Relaxed surfaces of NbSi (Cmcm)

Miller indices refer to the conventional cell with roughly a = 3.5 Å, b = 9.4 Å, c = 3.7 Å. A slab's termination, or an adsorbate's site, needn't be the most stable one. Unless it was free, the lattice is the bulk crystal's, which may come from another functional.

A (111) slab (12 Nb and 12 Si atoms), relaxed in PBEsol:
24
Lattice="5.0038 0 0 -1.2126 4.9374 0 0 0 27.8585" pbc="T T F"
Si 0.19 4.763 7.276
Nb 1.35 2.358 7.815
Si 3.808 2.951 7.896
Nb 3.805 0.331 8.185
Si 0.022 2.006 9.878
Nb 0.024 4.599 10.007
Nb 2.507 2.616 10.402
Si 3.638 0.266 10.715
Si 3.88 4.106 12.261
Nb 0.034 1.767 12.449
Nb 1.307 4.655 13.02
Si 2.492 2.336 13.075
Si 3.878 1.367 14.784
Nb 3.85 3.985 14.839
Nb 1.332 1.936 15.409
Si 1.277 4.534 15.597
Si 2.731 3.437 17.144
Nb 3.863 1.087 17.457
Nb 0.129 4.041 17.852
Si 1.344 1.696 17.98
Nb 2.565 3.372 19.674
Si 2.561 0.752 19.962
Nb 0.016 1.345 20.043
Si -0.037 3.877 20.582

A (010) slab (6 Nb and 6 Si atoms), relaxed in PBEsol:
12
Lattice="3.4836 0 0 0 3.7031 0 0 0 27.3481" pbc="T T F"
Si 0 0.926 7.368
Nb 1.742 2.777 8.013
Nb 0 0.926 9.988
Si 1.742 2.777 10.574
Si 1.742 0.926 12.083
Nb 0 2.777 12.659
Nb 1.742 0.926 14.689
Si 0 2.777 15.266
Si 0 0.926 16.774
Nb 1.742 2.777 17.36
Nb 0 0.926 19.335
Si 1.742 2.777 19.98

A (151) slab (14 Nb and 14 Si atoms), relaxed in PBEsol:
28
Lattice="5.0841 0 0 0.8832 7.8893 0 0 0 25.2231" pbc="T T F"
Si 2.05 0.08 7.742
Nb 5.495 7.618 7.712
Si 0.718 2.05 8.189
Si 5.478 5.168 8.412
Nb 2.938 5.545 8.94
Nb 3.286 2.132 8.994
Si 4.22 7.6 9.866
Nb 0.76 0.305 10.269
Nb 0.529 3.486 10.383
Si 3.063 3.907 10.89
Si 1.551 5.792 11.154
Nb 3.248 1.446 11.888
Nb 4.171 6.149 11.911
Si 0.693 1.842 12.386
Si 4.391 3.736 12.837
Nb 1.836 4.132 13.335
Nb 1.796 7.319 13.313
Si 4.416 7.675 14.07
Si 2.021 1.671 14.333
Nb 4.555 2.092 14.84
Nb 4.325 5.273 14.954
Si 1.748 5.867 15.357
Nb 1.798 3.446 16.229
Nb 2.146 0.033 16.283
Si 4.69 0.41 16.811
Si 4.366 3.528 17.034
Si 3.034 5.498 17.481
Nb 5.557 5.849 17.511

A (112) slab (14 Nb and 14 Si atoms), relaxed in PBEsol:
28
Lattice="5.0038 0 0 -2.4252 7.5082 0 0 0 25.7964" pbc="T T F"
Si -1.131 6.9 7.37
Nb 1.335 7.314 8.078
Si 2.634 5.162 8.381
Nb 0.161 4.664 8.573
Si 0.061 2.039 8.722
Nb 2.468 2.864 9.585
Nb -1.158 7.467 9.983
Si 3.728 0.789 10.372
Si -1.218 4.96 10.611
Nb 1.286 5.752 10.966
Nb 0.04 2.837 11.44
Si 2.42 3.605 12.012
Si 0.091 0.335 12.267
Nb 2.531 1.057 12.696
Nb -1.165 5.639 13.101
Si 1.275 6.361 13.529
Si 3.949 3.091 13.784
Nb 1.326 3.86 14.357
Nb 0.08 0.945 14.83
Si 2.584 1.736 15.186
Si 2.642 5.908 15.425
Nb 0.099 6.737 15.814
Nb -1.102 3.833 16.211
Si 1.305 4.658 17.074
Nb 1.205 2.032 17.224
Si 3.736 1.534 17.416
Nb 2.609 6.89 17.719
Si 0.072 7.305 18.426

A (171) slab (18 Nb and 18 Si atoms), relaxed in PBEsol:
36
Lattice="5.0841 0 0 -1.814 10.0434 0 0 0 26.0277" pbc="T T F"
Nb 2.765 9.977 7.727
Si 2.02 0.256 7.801
Si 2.787 7.484 8.172
Si 0.717 2.127 8.565
Nb 0.236 7.776 8.66
Nb 3.281 2.066 9.347
Nb 2.874 5.505 9.797
Si 1.541 9.625 9.88
Si 0.335 5.716 10.127
Nb 0.784 0.066 10.363
Nb 0.544 3.206 10.932
Si -1.1 7.591 10.884
Si 3.083 3.542 11.452
Nb 1.495 7.831 11.632
Nb 3.209 1.002 12.097
Si 1.639 5.322 12.138
Si 0.666 1.256 12.665
Nb -0.892 5.681 12.714
Nb -0.922 8.744 13.313
Si 4.418 3.126 13.363
Nb 1.875 3.38 13.931
Si 1.631 9.103 13.89
Nb 1.775 6.594 14.395
Si 2.001 0.84 14.575
Nb 4.541 1.176 15.096
Si -0.714 6.834 15.144
Nb 4.3 4.316 15.665
Si 2.936 8.709 15.9
Si 1.729 4.8 16.148
Nb 0.396 8.92 16.231
Nb 1.803 2.316 16.681
Nb 3.034 6.649 17.367
Si 4.367 2.255 17.462
Si 0.483 6.941 17.856
Si 3.064 4.126 18.226
Nb 0.505 4.448 18.3

A (131) slab (14 Nb and 14 Si atoms), relaxed in PBEsol:
28
Lattice="5.0841 0 0 -1.5037 6.0406 0 0 0 27.2982" pbc="T T F"
Si 0.58 1.91 7.533
Si 0.381 5.928 7.547
Nb 2.937 5.57 7.645
Nb 3.157 2.147 8.286
Nb 0.484 3.798 9.32
Si 3.074 0.136 9.759
Si 3.02 4.248 9.761
Nb 0.556 0.672 9.975
Nb 3.201 2.19 11.312
Si -0.631 4.673 11.617
Si 0.655 2.659 11.677
Nb 1.927 5.062 12.081
Nb 0.859 0.593 13.327
Si 1.995 3.006 13.632
Si 3.399 1.082 13.666
Nb -0.548 3.495 13.971
Nb 1.964 5.067 15.217
Si -0.345 1.429 15.621
Si -0.562 5.456 15.681
Nb 2.193 1.898 15.986
Nb -0.246 3.416 17.323
Si 2.321 3.952 17.539
Si 0.871 5.88 17.537
Nb 4.91 0.29 17.978
Nb 2.237 1.941 19.013
Nb 0.953 4.559 19.654
Si -0.269 2.178 19.765
Si 3.51 4.2 19.751

A (112) slab (14 Nb and 14 Si atoms), relaxed in PBEsol:
28
Lattice="5.0038 0 0 -2.4252 7.5082 0 0 0 25.5966" pbc="T T F"
Si -2.331 7.274 7.711
Nb 0.211 6.329 7.763
Si 0.165 3.844 7.927
Nb 2.544 4.702 8.686
Nb 1.272 1.771 9.179
Si 3.736 2.456 9.191
Si -1.177 6.771 9.745
Nb 3.711 0.018 10.099
Nb 0.049 4.621 10.604
Si 2.465 5.415 11.117
Si 0.02 2.158 11.321
Nb 2.513 2.908 11.716
Nb -1.186 7.505 12.185
Si 3.659 0.721 12.655
Si -1.08 4.961 12.941
Nb 1.339 5.685 13.412
Nb 0.066 2.774 13.88
Si 2.558 3.524 14.276
Si 0.113 0.266 14.479
Nb 2.529 1.061 14.992
Nb -1.133 5.664 15.497
Si 1.33 6.419 15.851
Si 3.846 3.226 16.406
Nb 1.307 3.911 16.418
Nb 0.035 0.98 16.91
Si 2.414 1.838 17.669
Nb -0.058 6.861 17.833
Si 2.484 5.916 17.885

A (203) slab (22 Nb and 22 Si atoms), relaxed in PBEsol:
44
Lattice="7.9386 0 0 2.395 7.5687 0 0 0 25.3546" pbc="T T F"
Si 4.202 3.961 7.38
Si 2.071 0.674 7.688
Nb 3.012 6.214 7.697
Nb 5.888 6.116 8.141
Si 8.397 6.937 8.151
Nb 4.455 1.518 8.576
Si 6.178 3.5 8.6
Nb 7.625 1.35 9.03
Si 2.027 2.488 9.183
Nb 8.385 4.504 9.54
Nb 3.636 4.381 9.954
Si 2.045 6.445 9.961
Si 6.009 5.235 10.445
Nb 4.479 7.386 10.373
Nb 7.609 7.27 10.829
Si 3.643 1.805 10.941
Nb 6.021 2.752 11.312
Si 7.573 0.692 11.496
Nb 1.327 2.638 11.875
Si 7.726 4.693 11.992
Nb 2.19 5.753 12.44
Si 3.684 3.652 12.457
Si 1.498 0.144 12.897
Nb 5.387 5.611 12.915
Si 7.79 6.671 13.363
Nb 3.855 1.157 13.48
Si 5.548 3.103 13.859
Nb 7.1 1.044 14.043
Si 1.539 1.99 14.413
Nb 7.907 4.094 14.526
Si 9.506 6.129 14.91
Nb 3.098 3.978 14.982
Si 5.532 4.92 15.393
Nb 3.941 6.984 15.4
Nb 7.131 6.861 15.814
Si 3.155 1.308 16.172
Nb 5.496 2.446 16.325
Si 6.943 0.296 16.755
Nb 0.727 2.278 16.779
Si 7.118 4.427 17.204
Nb 1.689 5.248 17.213
Si 3.112 3.122 17.667
Nb 4.565 5.15 17.658
Si 3.375 7.404 17.975

A (113) slab (18 Nb and 18 Si atoms), relaxed in PBEsol:
36
Lattice="5.0038 0 0 1.3659 10.4736 0 0 0 24.4092" pbc="T T F"
Si 2.604 9.664 7.323
Si 2.666 5.368 7.662
Nb 5.215 4.406 7.88
Nb 5.067 10.136 7.984
Si 5.079 1.914 8.257
Si 1.382 8.091 8.587
Nb 3.898 7.568 8.806
Nb 2.457 2.944 8.988
Si 3.801 5.153 9.748
Nb 1.281 0.111 9.842
Nb 1.264 5.939 10.008
Si 3.728 0.982 10.092
Si 2.603 8.23 10.835
Nb 5.054 3.144 10.905
Nb 5.098 9.045 11.17
Si 2.444 3.992 11.291
Si 5.106 0.805 12.028
Nb 3.834 6.253 12.068
Nb 2.536 1.602 12.341
Si 1.264 7.051 12.382
Si 3.926 3.864 13.118
Nb 2.638 9.284 13.24
Nb 1.316 4.712 13.504
Si 5.133 10.099 13.574
Si 2.642 6.873 14.317
Nb 5.106 1.916 14.402
Nb 5.089 7.744 14.567
Si 2.569 2.702 14.661
Nb 3.913 4.911 15.421
Nb 2.472 0.288 15.603
Si 1.35 10.238 15.822
Si 1.291 5.942 16.152
Nb 2.669 8.193 16.425
Nb 1.155 3.45 16.529
Si 3.704 2.487 16.747
Si 5.132 8.665 17.086

A (113) slab (18 Nb and 18 Si atoms), relaxed in PBEsol:
36
Lattice="5.0038 0 0 1.3659 10.4736 0 0 0 25.5638" pbc="T T F"
Si 2.668 9.624 7.377
Nb 5.129 10.16 8.019
Si 4.981 2.084 8.379
Si 1.418 8.06 8.608
Nb 3.947 7.615 8.88
Nb 2.438 2.768 9.126
Si 3.821 5.054 9.432
Nb 1.295 0.115 9.864
Nb 1.247 5.972 10.137
Si 3.769 0.952 10.151
Nb 5.077 3.189 10.909
Si 2.576 8.192 10.855
Nb 5.068 9.008 11.099
Si 2.507 4.056 11.253
Nb 3.826 6.221 12.049
Si 0.126 0.829 12.071
Nb 2.542 1.651 12.355
Si 1.214 7.06 12.424
Si 3.943 3.85 13.14
Nb 2.615 9.259 13.209
Nb 1.332 4.689 13.514
Si 5.031 10.081 13.493
Si 2.65 6.854 14.311
Nb 5.093 1.902 14.465
Si 2.581 2.717 14.708
Nb 5.083 7.721 14.654
Nb 3.91 4.938 15.427
Si 1.388 9.958 15.413
Nb 2.496 0.321 15.7
Si 1.337 5.856 16.132
Nb 2.719 8.142 16.438
Nb 1.21 3.295 16.684
Si 3.739 2.85 16.956
Si 5.18 8.826 17.185
Nb 5.032 0.75 17.545
Si 2.489 1.286 18.187
